Relaxed surfaces of KAlSi (P4/nmm)

Miller indices refer to the conventional cell with roughly a = 4.3 Å, c = 8.1 Å. A slab's termination, or an adsorbate's site, needn't be the most stable one. Unless it was free, the lattice is the bulk crystal's, which may come from another functional.

A (001) slab (4 Al, 4 K and 4 Si atoms), relaxed in r2SCAN:
12
Lattice="4.2485 0 0 0 4.2485 0 0 0 29.6037" pbc="T T F"
K 3.186 3.186 7.727
Si 1.062 1.062 9.179
Al 3.186 1.062 10.65
Al 1.062 3.186 10.65
Si 3.186 3.186 12.126
K 1.062 1.062 13.539
K 3.186 3.186 16.064
Si 1.062 1.062 17.477
Al 3.186 1.062 18.953
Al 1.062 3.186 18.953
Si 3.186 3.186 20.425
K 1.062 1.062 21.877
